Relaxed structures from a DFT study of SiH3Cl adsorbed on amorphous SiO2 with 4.1 OH per nm²

They can include metastable forms and reference structures, such as a clean host or a free molecule. Learned potentials proposed many of the starting structures, and made any amorphous part.

A slab (ClH15O60Si30), relaxed in r2SCAN+rVV10 with the first 34 atoms held:
106
Lattice="12.0481 0 0 -0.1842 12.0409 0 0 0 28" pbc="T T F"
H 6.495 8.504 5
H 1.397 2.37 5.221
H 5.891 4.253 5.189
H 11.44 11.547 5.236
O 0.269 11.591 5.618
O 0.771 2.226 5.933
O 8.161 3.645 6.092
H 10.633 4.226 6.212
Si 6.606 3.958 6.436
Si 6.571 8.685 6.449
Si 0.771 0.764 6.654
O 7.192 10.182 6.744
H 2.94 4.14 6.884
Si 9.444 3.98 7.027
O 5.941 2.668 7.147
O 7.549 7.546 7.092
O 5.076 8.57 7.086
O 2.237 0.405 7.21
O 6.488 5.182 7.481
O 9.145 0.083 7.704
O 11.695 0.874 7.784
O 9.067 5.368 7.81
O 3.884 10.753 7.875
O 9.703 2.679 7.951
Si 7.654 6.183 7.968
Si 7.948 10.878 8
Si 3.326 0.06 8.346
Si 10.2 1.178 8.301
Si 4.285 9.267 8.312
O 8.806 9.659 8.647
O 2.967 8.441 8.835
O 6.863 11.426 9.101
O 5.329 9.28 9.562
O 2.308 11.819 9.685
Si 3.013 4.294 8.329
O 3.007 5.89 8.46
O 4.471 1.165 8.66
Si 5.366 2.516 8.67
O 4.384 3.748 8.987
O 1.805 3.589 9.15
O 7.32 6.421 9.535
Si 2.847 7.02 9.571
O 6.528 2.623 9.811
O 10.351 1.097 9.902
Si 9.199 9.475 10.214
O 1.403 6.791 10.279
O 11.729 3.28 10.549
O 10.683 10.002 10.496
O 4.133 7.027 10.574
Si 1.298 3.313 10.667
O 9.002 7.962 10.716
Si 7.107 11.489 10.704
O 9.04 3.18 10.779
Si 10.453 2.366 10.915
Si 4.96 8.399 10.909
O 7.963 0.86 11.037
Si 7.607 2.434 11.012
Si 7.658 7.082 10.962
Si 2.015 0.286 11.142
O 8.18 10.36 11.103
O 1.951 1.919 11.215
O 0.338 11.788 11.376
O 6.405 7.989 11.494
O 1.695 4.579 11.633
Si 1.182 6.125 11.748
O 5.866 11.313 11.726
Si 11.427 10.581 11.809
O 3.967 9.252 11.85
O 7.951 6.04 12.158
O 2.776 11.627 12.263
O 10.727 1.831 12.404
O 11.722 6.15 12.363
O 0.227 9.318 12.356
O 7.128 2.755 12.525
O 1.971 7.193 12.704
O 10.365 11.222 12.879
Si 3.374 10.281 12.953
H 4.762 5.68 13.224
Si 1.175 8.467 13.362
Si 5.959 11.263 13.378
Si 10.309 0.702 13.473
H 8.014 10.383 13.473
Si 8.258 6.427 13.717
O 8.752 0.941 13.815
O 9.707 7.177 13.761
Si 7.383 1.844 13.877
Si 11.211 6.615 13.854
O 2.279 9.514 13.88
O 7.137 10.238 13.851
O 4.58 10.663 13.939
O 6.236 0.712 13.951
H 7.014 8.28 14.133
O 7.093 7.338 14.357
O 0.157 7.779 14.426
O 8.383 5.073 14.608
Si 4.4 5.898 14.639
O 11.267 0.946 14.753
H 9.287 4.905 14.927
O 11.137 5.341 14.867
H 4.12 7.317 14.927
Cl 2.634 4.835 14.987
H 7.548 3.683 15.076
H 11.951 4.888 15.108
O 7.288 2.748 15.187
H 11.178 0.384 15.524
H 5.391 5.319 15.563

A slab (ClH15O60Si30), relaxed in r2SCAN+rVV10 with the first 34 atoms held:
106
Lattice="12.0481 0 0 -0.1842 12.0409 0 0 0 28" pbc="T T F"
H 6.495 8.504 5
H 1.397 2.37 5.221
H 5.891 4.253 5.189
H 11.44 11.547 5.236
O 0.269 11.591 5.618
O 0.771 2.226 5.933
O 8.161 3.645 6.092
H 10.633 4.226 6.212
Si 6.606 3.958 6.436
Si 6.571 8.685 6.449
Si 0.771 0.764 6.654
O 7.192 10.182 6.744
H 2.94 4.14 6.884
Si 9.444 3.98 7.027
O 5.941 2.668 7.147
O 7.549 7.546 7.092
O 5.076 8.57 7.086
O 2.237 0.405 7.21
O 6.488 5.182 7.481
O 9.145 0.083 7.704
O 11.695 0.874 7.784
O 9.067 5.368 7.81
O 3.884 10.753 7.875
O 9.703 2.679 7.951
Si 7.654 6.183 7.968
Si 7.948 10.878 8
Si 3.326 0.06 8.346
Si 10.2 1.178 8.301
Si 4.285 9.267 8.312
O 8.806 9.659 8.647
O 2.967 8.441 8.835
O 6.863 11.426 9.101
O 5.329 9.28 9.562
O 2.308 11.819 9.685
Si 3.016 4.292 8.329
O 3.011 5.889 8.457
O 4.47 1.164 8.66
Si 5.365 2.514 8.666
O 4.386 3.746 8.989
O 1.808 3.585 9.149
O 7.321 6.422 9.534
Si 2.849 7.019 9.567
O 6.537 2.614 9.794
O 10.352 1.098 9.904
Si 9.196 9.474 10.217
O 1.4 6.79 10.266
O 10.673 10.015 10.515
O 11.735 3.278 10.553
O 4.133 7.024 10.573
Si 1.304 3.312 10.667
O 9.003 7.96 10.716
Si 7.103 11.485 10.704
O 9.042 3.177 10.773
Si 10.456 2.366 10.917
Si 4.96 8.397 10.908
Si 7.609 2.432 10.999
Si 7.658 7.081 10.966
Si 2.012 0.282 11.143
O 7.957 0.856 11.052
O 8.172 10.355 11.104
O 1.956 1.916 11.216
O 0.337 11.788 11.397
O 6.404 7.989 11.494
O 1.711 4.582 11.627
Si 1.179 6.126 11.734
O 5.855 11.299 11.715
O 3.958 9.251 11.841
Si 11.4 10.599 11.836
O 7.948 6.036 12.158
O 11.719 6.126 12.346
O 2.771 11.628 12.272
O 10.724 1.845 12.412
O 0.182 9.332 12.406
O 7.101 2.773 12.495
O 1.954 7.192 12.697
O 10.338 11.271 12.888
Si 3.366 10.269 12.952
H 4.241 2.903 13.422
Si 1.153 8.458 13.372
Si 5.952 11.254 13.366
Si 10.279 0.743 13.509
H 8.024 10.4 13.509
Si 8.256 6.403 13.724
Si 11.212 6.57 13.848
O 9.714 7.136 13.77
O 6.213 0.714 13.912
O 8.733 1.04 13.858
Si 7.329 1.878 13.858
O 2.27 9.504 13.877
O 7.136 10.252 13.857
O 4.574 10.657 13.934
H 7.027 8.255 14.164
O 7.119 7.318 14.387
O 0.159 7.73 14.431
O 8.379 5.023 14.583
Cl 1.646 2.971 14.663
Si 3.748 3.002 14.808
O 11.147 5.277 14.835
O 11.105 0.921 14.881
H 0.006 1.062 14.858
H 9.28 4.854 14.903
H 11.919 4.711 14.952
O 7.061 2.804 15.137
H 7.433 3.707 15.07
H 4.094 4.291 15.435
H 4.099 1.84 15.638

A slab (ClH15O60Si30), relaxed in r2SCAN+rVV10 with the first 34 atoms held:
106
Lattice="12.0481 0 0 -0.1842 12.0409 0 0 0 28" pbc="T T F"
H 6.495 8.504 5
H 1.397 2.37 5.221
H 5.891 4.253 5.189
H 11.44 11.547 5.236
O 0.269 11.591 5.618
O 0.771 2.226 5.933
O 8.161 3.645 6.092
H 10.633 4.226 6.212
Si 6.606 3.958 6.436
Si 6.571 8.685 6.449
Si 0.771 0.764 6.654
O 7.192 10.182 6.744
H 2.94 4.14 6.884
Si 9.444 3.98 7.027
O 5.941 2.668 7.147
O 7.549 7.546 7.092
O 5.076 8.57 7.086
O 2.237 0.405 7.21
O 6.488 5.182 7.481
O 9.145 0.083 7.704
O 11.695 0.874 7.784
O 9.067 5.368 7.81
O 3.884 10.753 7.875
O 9.703 2.679 7.951
Si 7.654 6.183 7.968
Si 7.948 10.878 8
Si 3.326 0.06 8.346
Si 10.2 1.178 8.301
Si 4.285 9.267 8.312
O 8.806 9.659 8.647
O 2.967 8.441 8.835
O 6.863 11.426 9.101
O 5.329 9.28 9.562
O 2.308 11.819 9.685
Si 3.012 4.294 8.331
O 3.005 5.89 8.462
O 4.472 1.164 8.66
Si 5.366 2.515 8.669
O 4.383 3.747 8.988
O 1.803 3.591 9.154
O 7.32 6.42 9.535
Si 2.846 7.02 9.573
O 6.529 2.623 9.809
O 10.347 1.092 9.902
Si 9.202 9.473 10.212
O 1.404 6.792 10.282
O 10.69 9.995 10.487
O 11.729 3.271 10.558
O 4.133 7.028 10.575
Si 1.297 3.312 10.671
O 9.002 7.96 10.716
Si 7.109 11.487 10.705
O 9.042 3.175 10.784
Si 10.452 2.355 10.922
Si 4.959 8.4 10.909
O 7.957 0.86 11.046
Si 7.606 2.434 11.013
Si 7.656 7.083 10.962
Si 2.017 0.287 11.142
O 8.185 10.361 11.101
O 1.956 1.92 11.218
O 0.34 11.79 11.37
O 6.405 7.991 11.493
O 1.689 4.58 11.638
O 5.869 11.305 11.727
Si 1.178 6.127 11.752
Si 11.432 10.577 11.798
O 3.967 9.253 11.851
O 7.945 6.04 12.159
O 0.239 9.319 12.344
O 2.778 11.629 12.264
O 10.722 1.815 12.411
O 11.716 6.157 12.362
O 7.122 2.763 12.523
O 1.97 7.19 12.711
O 10.364 11.216 12.859
Si 3.376 10.283 12.955
H 4.722 5.686 13.24
Si 1.177 8.472 13.362
Si 5.963 11.263 13.379
Si 10.302 0.675 13.478
H 8.026 10.394 13.517
Si 8.251 6.436 13.715
O 8.757 0.968 13.832
O 9.701 7.181 13.757
O 6.238 0.715 13.945
Si 7.378 1.854 13.874
Si 11.207 6.629 13.852
O 2.285 9.514 13.882
O 7.138 10.24 13.861
O 4.583 10.664 13.939
H 7.013 8.291 14.138
O 7.086 7.346 14.354
O 0.153 7.791 14.424
O 8.379 5.083 14.611
Si 4.368 5.901 14.657
O 11.24 0.732 14.792
O 11.157 5.36 14.878
Cl 2.606 4.828 15.011
H 9.273 4.937 14.961
H 4.083 7.318 14.952
H 7.531 3.697 15.069
O 7.28 2.76 15.184
H -0.048 5.026 15.201
H 11.04 1.37 15.478
H 5.365 5.322 15.574

A slab (ClH15O60Si30), relaxed in r2SCAN+rVV10 with the first 34 atoms held:
106
Lattice="12.0481 0 0 -0.1842 12.0409 0 0 0 28" pbc="T T F"
H 6.495 8.504 5
H 1.397 2.37 5.221
H 5.891 4.253 5.189
H 11.44 11.547 5.236
O 0.269 11.591 5.618
O 0.771 2.226 5.933
O 8.161 3.645 6.092
H 10.633 4.226 6.212
Si 6.606 3.958 6.436
Si 6.571 8.685 6.449
Si 0.771 0.764 6.654
O 7.192 10.182 6.744
H 2.94 4.14 6.884
Si 9.444 3.98 7.027
O 5.941 2.668 7.147
O 7.549 7.546 7.092
O 5.076 8.57 7.086
O 2.237 0.405 7.21
O 6.488 5.182 7.481
O 9.145 0.083 7.704
O 11.695 0.874 7.784
O 9.067 5.368 7.81
O 3.884 10.753 7.875
O 9.703 2.679 7.951
Si 7.654 6.183 7.968
Si 7.948 10.878 8
Si 3.326 0.06 8.346
Si 10.2 1.178 8.301
Si 4.285 9.267 8.312
O 8.806 9.659 8.647
O 2.967 8.441 8.835
O 6.863 11.426 9.101
O 5.329 9.28 9.562
O 2.308 11.819 9.685
Si 3.011 4.291 8.331
O 2.995 5.887 8.468
O 4.47 1.165 8.662
Si 5.365 2.516 8.669
O 4.383 3.748 8.987
O 1.805 3.575 9.149
O 7.32 6.418 9.536
Si 2.844 7.022 9.575
O 6.529 2.625 9.808
O 10.36 1.1 9.902
Si 9.197 9.47 10.214
O 1.401 6.801 10.287
O 10.685 9.991 10.496
O 11.732 3.283 10.565
O 4.131 7.028 10.577
Si 1.301 3.312 10.668
O 9.001 7.956 10.713
Si 7.113 11.491 10.704
O 9.046 3.183 10.777
Si 10.455 2.364 10.92
Si 4.961 8.399 10.909
O 7.975 0.862 11.023
Si 7.614 2.433 11.003
Si 7.655 7.08 10.966
Si 2.008 0.279 11.139
O 8.177 10.356 11.101
O 1.947 1.913 11.221
O 0.337 11.776 11.384
O 6.405 7.993 11.491
O 1.716 4.58 11.625
O 5.873 11.337 11.734
Si 1.188 6.123 11.752
O 3.969 9.263 11.842
Si 11.42 10.567 11.814
O 7.941 6.044 12.167
O 2.772 11.634 12.27
O 10.721 1.824 12.411
O 11.732 6.123 12.373
O 0.226 9.308 12.363
O 7.13 2.748 12.516
O 1.974 7.177 12.721
O 10.35 11.215 12.866
Si 3.374 10.279 12.951
H 3.983 2.512 13.225
Si 1.176 8.458 13.37
Si 5.958 11.283 13.384
Si 10.303 0.685 13.482
H 8.035 10.458 13.578
Si 8.251 6.45 13.725
O 9.715 7.175 13.746
O 8.737 0.919 13.802
Si 7.392 1.849 13.871
Si 11.21 6.606 13.857
O 2.284 9.509 13.878
O 7.136 10.275 13.875
O 4.577 10.677 13.934
O 6.211 0.741 13.963
H 7.045 8.325 14.145
O 7.124 7.386 14.369
O 0.164 7.762 14.432
Si 3.519 2.311 14.609
O 8.37 5.091 14.615
Cl 1.543 3.042 14.651
O 11.17 0.827 14.829
H 11.949 1.393 14.833
O 11.122 5.342 14.883
H 3.404 0.894 14.99
H 9.267 4.936 14.955
H 7.555 3.701 15.058
H 11.917 4.856 15.121
O 7.29 2.765 15.171
H 4.278 3.11 15.585
